Relaxed structures from a DFT study of Hf(CH3NCH2)(N(CH3)2) adsorbed on Hf/N-terminated HfN(100)

They can include metastable forms and reference structures, such as a clean host or a free molecule. Learned potentials proposed many of the starting structures, and made any amorphous part.

A slab (C4H11Hf41N42), relaxed in rev-vdW-DF2 with the first 40 atoms held:
98
Lattice="10.1277 0 0 0 10.1277 0 0 0 25" pbc="T T F"
N 0.01 0 6
Hf 5.074 0 6
N 3.048 1.013 6
Hf 8.112 1.013 6
Hf 1.023 2.026 6
N 6.087 2.026 6
Hf 4.061 3.038 6
N 9.125 3.038 6
N 2.035 4.051 6
Hf 7.099 4.051 6
Hf 0.01 5.064 6
N 5.074 5.064 6
Hf 3.048 6.077 6
N 8.112 6.077 6
N 1.023 7.089 6
Hf 6.087 7.089 6
N 4.061 8.102 6
Hf 9.125 8.102 6
Hf 2.035 9.115 6
N 7.099 9.115 6
Hf 0.01 0 8.265
N 5.074 0 8.265
Hf 3.048 1.013 8.265
N 8.112 1.013 8.265
N 1.023 2.026 8.265
Hf 6.087 2.026 8.265
N 4.061 3.038 8.265
Hf 9.125 3.038 8.265
Hf 2.035 4.051 8.265
N 7.099 4.051 8.265
N 0.01 5.064 8.265
Hf 5.074 5.064 8.265
N 3.048 6.077 8.265
Hf 8.112 6.077 8.265
Hf 1.023 7.089 8.265
N 6.087 7.089 8.265
Hf 4.061 8.102 8.265
N 9.125 8.102 8.265
N 2.035 9.115 8.265
Hf 7.099 9.115 8.265
Hf 8.114 1.013 10.519
Hf 1.033 2.037 10.524
Hf 4.057 3.067 10.523
Hf 7.082 4.062 10.521
Hf 0.038 5.072 10.528
N 1.028 7.085 10.546
Hf 6.06 7.078 10.523
Hf 9.143 8.092 10.531
Hf 2.044 9.086 10.527
Hf 5.068 10.114 10.524
N 0.017 0.001 10.552
N 3.051 1.012 10.56
N 6.083 2.025 10.559
N 9.121 3.046 10.557
N 2.039 4.055 10.568
N 5.072 5.067 10.565
Hf 3.053 6.074 10.616
N 8.113 6.075 10.554
N 4.057 8.099 10.566
N 7.103 9.107 10.557
Hf 0.009 0.009 12.703
Hf 3.051 1.01 12.704
Hf 6.09 2.015 12.705
Hf 9.114 3.029 12.702
Hf 8.112 6.077 12.699
Hf 7.12 9.123 12.704
N 8.114 1.014 12.844
N 4.069 3.014 12.795
Hf 2.012 3.983 12.81
N 7.114 4.043 12.822
N 10.117 5.05 12.798
N 3.047 6.078 12.831
Hf 0.973 7.115 12.814
N 6.112 7.103 12.791
N 9.106 8.111 12.847
Hf 4.106 8.161 12.809
N 2.031 9.135 12.8
N 5.083 0.014 12.86
N 1.018 2.01 12.863
Hf 5.11 5.043 12.88
Hf 3.03 6.095 14.98
N 1.048 7.075 15.173
C 5.242 4.998 15.27
H 6.241 5.502 15.332
H 5.438 3.898 15.363
H 0.016 5.239 15.43
H 1.905 8.998 15.438
H 9.089 6.697 15.484
H 0.105 8.974 15.483
C 10.086 6.284 15.767
C 1.031 8.42 15.77
N 4.365 5.462 16.329
H 0.002 6.301 16.872
H 1.038 8.372 16.875
C 4.83 5.287 17.68
H 5.792 5.814 17.844
H 5.003 4.217 17.91
H 4.095 5.68 18.398

A slab (C4H11Hf41N42), relaxed in rev-vdW-DF2 with the first 40 atoms held:
98
Lattice="10.1277 0 0 0 10.1277 0 0 0 25" pbc="T T F"
N 0.01 0 6
Hf 5.074 0 6
N 3.048 1.013 6
Hf 8.112 1.013 6
Hf 1.023 2.026 6
N 6.087 2.026 6
Hf 4.061 3.038 6
N 9.125 3.038 6
N 2.035 4.051 6
Hf 7.099 4.051 6
Hf 0.01 5.064 6
N 5.074 5.064 6
Hf 3.048 6.077 6
N 8.112 6.077 6
N 1.023 7.089 6
Hf 6.087 7.089 6
N 4.061 8.102 6
Hf 9.125 8.102 6
Hf 2.035 9.115 6
N 7.099 9.115 6
Hf 0.01 0 8.265
N 5.074 0 8.265
Hf 3.048 1.013 8.265
N 8.112 1.013 8.265
N 1.023 2.026 8.265
Hf 6.087 2.026 8.265
N 4.061 3.038 8.265
Hf 9.125 3.038 8.265
Hf 2.035 4.051 8.265
N 7.099 4.051 8.265
N 0.01 5.064 8.265
Hf 5.074 5.064 8.265
N 3.048 6.077 8.265
Hf 8.112 6.077 8.265
Hf 1.023 7.089 8.265
N 6.087 7.089 8.265
Hf 4.061 8.102 8.265
N 9.125 8.102 8.265
N 2.035 9.115 8.265
Hf 7.099 9.115 8.265
Hf 5.069 0.03 10.527
Hf 8.095 1.026 10.532
Hf 1.048 2.039 10.519
N 6.082 2.029 10.548
N 9.127 3.042 10.55
Hf 7.071 4.042 10.529
Hf 0.031 5.054 10.522
Hf 3.054 6.045 10.529
Hf 6.077 7.078 10.524
Hf 9.125 8.107 10.517
Hf 2.042 9.128 10.525
N 0.007 0.01 10.554
N 3.053 1.019 10.569
Hf 4.061 3.044 10.623
N 2.035 4.051 10.562
N 5.072 5.061 10.555
N 8.118 6.072 10.556
N 1.027 7.09 10.561
N 4.06 8.104 10.56
N 7.095 9.114 10.552
Hf 9.124 3.04 12.692
Hf 8.13 6.09 12.7
Hf 1.022 7.111 12.71
Hf 4.061 8.106 12.704
Hf 7.101 9.109 12.703
Hf 10.117 10.122 12.702
Hf 3 0.941 12.797
N 8.132 1.007 12.849
N 1.003 2.017 12.788
Hf 6.142 2.004 12.826
N 4.062 3.034 12.837
N 7.137 4.068 12.795
Hf 5.114 5.137 12.802
N 10.12 5.077 12.824
N 3.042 6.101 12.797
N 9.124 8.104 12.845
N 5.075 10.117 12.806
Hf 1.994 4.076 12.889
N 6.095 7.113 12.867
N 2.026 9.104 12.862
Hf 4.15 3.163 14.926
N 2.072 3.97 15.1
N 6.033 2.012 15.194
H 0.563 2.495 15.255
H 5.212 0.073 15.418
H 7.012 0.133 15.503
H 8.108 2.412 15.535
H 7.046 3.859 15.47
H 3 5.847 15.688
C 6.067 0.664 15.773
C 7.105 2.812 15.807
C 0.91 3.403 15.78
H 0.081 4.138 15.834
C 2.947 4.777 15.938
H 1.153 3.107 16.818
H 6.033 0.699 16.879
H 7.047 2.792 16.913
H 2.737 4.637 17.014

A slab (C4H11Hf41N42), relaxed in rev-vdW-DF2 with the first 40 atoms held:
98
Lattice="10.1277 0 0 0 10.1277 0 0 0 25" pbc="T T F"
N 0.01 0 6
Hf 5.074 0 6
N 3.048 1.013 6
Hf 8.112 1.013 6
Hf 1.023 2.026 6
N 6.087 2.026 6
Hf 4.061 3.038 6
N 9.125 3.038 6
N 2.035 4.051 6
Hf 7.099 4.051 6
Hf 0.01 5.064 6
N 5.074 5.064 6
Hf 3.048 6.077 6
N 8.112 6.077 6
N 1.023 7.089 6
Hf 6.087 7.089 6
N 4.061 8.102 6
Hf 9.125 8.102 6
Hf 2.035 9.115 6
N 7.099 9.115 6
Hf 0.01 0 8.265
N 5.074 0 8.265
Hf 3.048 1.013 8.265
N 8.112 1.013 8.265
N 1.023 2.026 8.265
Hf 6.087 2.026 8.265
N 4.061 3.038 8.265
Hf 9.125 3.038 8.265
Hf 2.035 4.051 8.265
N 7.099 4.051 8.265
N 0.01 5.064 8.265
Hf 5.074 5.064 8.265
N 3.048 6.077 8.265
Hf 8.112 6.077 8.265
Hf 1.023 7.089 8.265
N 6.087 7.089 8.265
Hf 4.061 8.102 8.265
N 9.125 8.102 8.265
N 2.035 9.115 8.265
Hf 7.099 9.115 8.265
Hf 5.055 0.014 10.529
N 3.046 1.018 10.535
Hf 8.142 1.024 10.508
Hf 4.03 3.034 10.526
Hf 7.123 4.045 10.532
Hf 0.017 5.039 10.525
Hf 3.038 6.063 10.522
Hf 6.091 7.089 10.513
N 4.059 8.1 10.549
Hf 9.14 8.115 10.525
Hf 2.027 9.146 10.538
N 0.013 0.003 10.584
Hf 1.028 2.033 10.62
N 6.094 2.028 10.554
N 9.125 3.037 10.583
N 2.03 4.048 10.567
N 5.077 5.06 10.558
N 8.12 6.081 10.556
N 1.025 7.091 10.568
N 7.098 9.124 10.552
N 8.087 1.012 12.718
Hf 6.084 2.03 12.693
Hf 5.096 5.075 12.704
Hf 8.113 6.094 12.703
Hf 1.025 7.1 12.716
Hf 4.069 8.093 12.697
Hf 7.083 9.108 12.688
Hf 3.123 0.972 12.804
N 1.034 2.028 12.819
N 4.097 3.055 12.787
Hf 2.066 4.135 12.825
N 10.119 5.095 12.801
N 6.089 7.093 12.842
N 2.048 9.087 12.816
N 5.109 10.118 12.839
Hf 10.11 10.097 12.845
Hf 9.092 3.056 12.89
N 7.096 4.059 12.859
N 3.061 6.103 12.855
N 9.12 8.102 12.86
H 8.532 0.357 14.92
Hf 1.276 2.061 14.877
N 9.255 2.391 15.099
C 9.434 0.932 15.207
N 3.192 1.043 15.226
H 5.305 1.342 15.377
H 4.302 2.843 15.393
H 2.329 9.25 15.48
H 4.124 9.264 15.505
C 4.347 1.797 15.73
C 3.208 9.823 15.808
H 7.396 2.776 16.073
C 8.472 3.034 16.149
H 8.572 4.129 16.073
H 9.68 0.615 16.251
H 4.39 1.788 16.837
H 3.216 9.859 16.916
H 8.812 2.728 17.158
